Relaxed surfaces of Ti12Cr12C5 (F-43m)

Miller indices refer to the conventional cell with roughly a = 11.4 Å. A slab's termination, or an adsorbate's site, needn't be the most stable one. Unless it was free, the lattice is the bulk crystal's, which may come from another functional.

A (111) slab (10 C, 24 Cr and 24 Ti atoms, net moment 25.1 μB), relaxed in r2SCAN with the first 22 atoms held:
58
Lattice="8.1987 0 0 -4.0993 7.1003 0 0 0 26.5236" pbc="T T F"
C 0 0 11.261
Ti -1.579 3.822 11.646
Ti 1.579 3.822 11.646
Ti 0 6.557 11.646
Cr 4.099 2.367 12.095
C 0 2.505 12.147
C -1.93 5.848 12.147
C 1.93 5.848 12.147
Ti 1.492 0.861 12.479
Ti 6.707 0.861 12.479
Ti 4.099 5.378 12.479
Cr 4.099 0.771 14.044
Cr 2.717 3.165 14.044
Cr 5.482 3.165 14.044
Ti 0 2.91 14.224
Ti -1.579 5.645 14.224
Ti 1.579 5.645 14.224
Cr 0 0 14.608
C 0 4.734 15.298
Cr 2.047 1.182 15.446
Cr 6.152 1.182 15.446
Cr 4.099 4.737 15.446
Cr 0 3.06 7.203
Cr -1.449 5.57 7.203
Cr 1.449 5.57 7.203
Cr 4.099 2.367 7.573
Ti 1.555 0.898 7.746
Ti 6.644 0.898 7.746
Ti 4.099 5.305 7.746
C 0 0 8.69
Cr -2.041 3.555 8.687
Cr 2.041 3.555 8.687
Cr 0 7.09 8.687
Cr 0 4.734 9.478
Cr 2.746 1.586 10.07
Cr 5.452 1.586 10.07
Ti 0 1.729 10.094
Cr 4.099 3.929 10.07
Ti -2.602 6.236 10.094
Ti 2.602 6.236 10.094
Cr 4.099 2.367 16.3
Ti -1.512 3.86 16.666
Ti 1.512 3.86 16.666
Ti 0 6.48 16.666
Cr 0 1.565 16.887
Cr -2.744 6.318 16.887
Cr 2.744 6.318 16.887
C 0 4.734 17.881
Ti 2.586 1.493 18.33
Ti 5.612 1.493 18.33
Ti 4.099 4.114 18.33
Cr 0 0 18.833
C 4.099 0.109 18.884
C 2.144 3.496 18.884
C 6.054 3.496 18.884
Ti 0 3.063 19.032
Ti -1.446 5.569 19.032
Ti 1.446 5.569 19.032

A (311) slab (15 C, 36 Cr and 36 Ti atoms, net moment 37.6 μB), relaxed in r2SCAN with the first 31 atoms held:
87
Lattice="8.1987 0 0 -4.0993 13.596 0 0 0 26.1785" pbc="T T F"
Cr 4.099 7.828 11.716
Ti -2.607 12.247 11.663
Ti 2.607 12.247 11.663
C 0 2.617 11.837
Cr 4.099 2.47 11.859
Cr -2.053 9.269 11.864
Cr 2.053 9.269 11.864
Cr 0 10.721 12.025
Ti -1.579 6.372 12.099
Ti 1.579 6.372 12.099
C 0 0 12.299
Ti 1.492 1.349 12.935
Ti 6.707 1.349 12.935
Cr 4.099 10.3 12.882
Ti 0 13.312 12.901
Cr 2.717 4.125 13.163
Cr 5.482 4.125 13.163
Ti 0 3.992 13.445
C 0 6.108 13.482
Cr 4.099 6.184 13.61
C -1.93 12.942 13.687
C 1.93 12.942 13.687
Ti 0 8.316 13.887
Cr 2.733 8.24 14.047
Cr 5.466 8.24 14.047
Ti -1.579 10.932 14.248
Ti 1.579 10.932 14.248
Ti 4.099 12.696 14.208
Cr 4.099 2.041 14.342
Ti -1.492 6.067 15.159
Ti 1.492 6.067 15.159
Cr 0 0.781 7.164
Cr 4.099 0.232 7.991
Cr 0 3.402 8.29
Ti 2.62 4.865 8.348
Ti 5.578 4.865 8.348
Cr 0 8.382 8.339
Cr 2.032 1.885 8.388
Cr 6.167 1.885 8.388
C 4.099 6.306 8.545
Ti -2.57 12.633 8.758
Ti 2.57 12.633 8.758
Cr 4.099 2.929 9.35
Ti 2.623 7.457 9.528
Ti 5.576 7.457 9.528
Ti 0 5.804 9.641
Cr -1.442 10.25 9.565
Cr 1.442 10.25 9.565
C 4.099 12.312 10.035
Ti 4.099 10.221 10.122
Cr 0 12.343 10.087
C 1.994 5.547 10.168
C 6.205 5.547 10.168
Ti 0 0.921 10.431
Cr 2.741 0.822 10.492
Cr 5.457 0.822 10.492
Ti 1.556 3.537 10.795
Ti 6.643 3.537 10.795
Ti 4.099 5.267 10.785
Cr 0 8.208 10.788
Cr 0 1.642 15.28
Cr 2.008 3.116 15.392
Cr 6.191 3.116 15.392
Cr 4.099 9.871 15.367
C 0 10.075 15.42
Cr 4.099 4.557 15.498
Ti 2.453 0.191 15.583
Ti 5.746 0.191 15.583
C 0 7.473 15.77
Cr 0 4.087 16.446
Ti -1.516 8.762 16.364
Ti 1.516 8.762 16.364
Ti 4.099 6.9 16.581
Ti 0 11.654 16.716
C 4.099 0.264 16.772
Cr -2.725 11.413 16.8
Cr 2.725 11.413 16.8
Cr 4.099 13.577 17.01
Ti 4.099 2.349 17.103
C 2.094 6.884 17.287
C 6.104 6.884 17.287
C 4.099 4.644 17.502
Ti 0 6.666 17.575
Cr 1.487 2.003 17.693
Cr 6.712 2.003 17.693
Ti 2.213 4.919 17.732
Ti 5.986 4.919 17.732

A (100) slab (10 C, 24 Cr and 24 Ti atoms, net moment 28.8 μB), relaxed in r2SCAN with the first 21 atoms held:
58
Lattice="8.1987 0 0 0 8.1987 0 0 0 26.212" pbc="T T F"
Ti 4.099 4.099 10.911
Ti 1.579 2.52 11.7
Ti 6.619 2.52 11.7
Ti 1.579 5.679 11.7
Ti 6.619 5.679 11.7
Ti 0 0 12.489
Cr 2.733 0 12.666
Cr 5.466 0 12.666
Cr 4.099 2.047 13.147
C 0 2.17 13.065
C 0 6.029 13.065
Cr 4.099 6.152 13.147
Cr 2.717 4.099 13.621
Cr 5.482 4.099 13.621
Ti 0 4.099 13.933
C 0 0 14.599
Ti 1.492 1.492 14.599
Ti 6.707 1.492 14.599
Ti 1.492 6.707 14.599
Ti 6.707 6.707 14.599
Ti 4.099 0 15.264
Cr 0 2.399 7.459
Cr 0 5.8 7.459
Cr 1.476 0 7.759
Cr 6.723 0 7.759
Ti 4.099 0 8.418
C 4.099 4.099 8.5
Ti 2.594 2.686 8.875
Ti 5.605 2.686 8.875
Ti 2.594 5.513 8.875
Ti 5.605 5.513 8.875
Cr 0 1.388 9.711
Ti 0 4.099 9.665
Cr 0 6.811 9.711
Cr 2.048 0 10.23
Cr 6.151 0 10.23
C 1.992 4.099 10.313
C 6.207 4.099 10.313
Cr 4.099 1.38 10.67
Cr 4.099 6.819 10.67
Cr 4.099 2.716 15.608
Cr 4.099 5.482 15.608
C 2.143 0 16.127
C 6.055 0 16.127
Cr 1.983 4.099 16.074
Cr 6.215 4.099 16.074
Ti 0 0 16.59
Cr 0 2.774 16.571
Cr 0 5.425 16.571
Ti 2.255 1.523 17.486
Ti 5.944 1.523 17.486
Ti 2.255 6.676 17.486
Ti 5.944 6.676 17.486
C 4.099 2.088 17.585
C 4.099 6.111 17.585
Ti 4.099 4.099 17.997
Cr 1.377 4.099 18.559
Cr 6.822 4.099 18.559

A (110) slab (15 C, 36 Cr and 36 Ti atoms, net moment 33.5 μB), relaxed in r2SCAN:
87
Lattice="8.1987 0 0 0 11.5947 0 0 0 27.939" pbc="T T F"
Ti 2.638 8.457 7.541
Ti 5.561 8.457 7.541
C 4.099 7.074 7.648
Cr 0 7.111 7.763
Cr 0 9.787 8.214
Cr 4.099 10.54 8.337
Ti 2.647 5.736 8.564
Ti 5.551 5.736 8.564
Cr 2.636 1.202 9.67
Cr 5.563 1.202 9.67
Cr 1.347 7.7 9.728
Cr 6.852 7.7 9.728
C 1.948 4.082 9.785
C 6.251 4.082 9.785
Cr 2.054 10.172 9.806
Cr 6.145 10.172 9.806
Ti 0 4.969 9.912
Ti 4.099 7.921 9.936
Ti 0 0.526 10.042
C 4.099 5.795 9.968
Ti 4.099 3.744 10.061
Cr 4.099 10.78 11.112
Cr 0 9.677 11.162
Ti 2.583 5.848 11.449
Ti 5.616 5.848 11.449
Ti 1.564 2.973 11.519
Ti 6.635 2.973 11.519
C 0 1.557 11.794
Cr 4.099 1.511 11.869
Cr 0 7.27 11.874
C 4.099 7.379 12.03
Ti 2.529 8.752 12.391
Ti 5.67 8.752 12.391
Ti 1.494 0.029 12.49
Ti 6.705 0.029 12.49
Cr 4.099 3.897 12.632
Cr 0 4.88 12.586
C 0 0.014 13.969
Cr 2.748 1.966 13.969
Cr 5.45 1.966 13.969
Ti 0 2.13 13.969
Cr 2.038 4.394 13.969
Cr 6.161 4.394 13.969
Ti 4.099 6.541 13.969
Cr 1.363 6.824 13.969
Cr 6.836 6.824 13.969
Ti 0 9.499 13.969
C 2.175 10.101 13.969
C 6.024 10.101 13.969
Ti 4.099 10.977 13.969
Cr 4.099 3.897 15.307
Ti 1.494 0.029 15.449
Ti 6.705 0.029 15.449
Cr 0 4.88 15.353
Ti 2.529 8.752 15.548
Ti 5.67 8.752 15.548
C 4.099 7.379 15.909
Cr 4.099 1.511 16.07
C 0 1.557 16.145
Cr 0 7.27 16.065
Ti 1.564 2.973 16.42
Ti 6.635 2.973 16.42
Ti 2.583 5.848 16.49
Ti 5.616 5.848 16.49
Cr 0 9.677 16.777
Cr 4.099 10.78 16.827
Ti 0 0.526 17.897
Ti 4.099 3.744 17.878
Ti 0 4.969 18.027
C 4.099 5.795 17.971
Ti 4.099 7.921 18.003
Cr 2.054 10.172 18.132
Cr 6.145 10.172 18.132
C 1.948 4.082 18.154
C 6.251 4.082 18.154
Cr 1.347 7.7 18.211
Cr 6.852 7.7 18.211
Cr 2.636 1.202 18.269
Cr 5.563 1.202 18.269
Ti 2.647 5.736 19.375
Ti 5.551 5.736 19.375
Cr 4.099 10.54 19.602
Cr 0 9.787 19.725
Cr 0 7.111 20.176
C 4.099 7.074 20.291
Ti 2.638 8.457 20.398
Ti 5.561 8.457 20.398
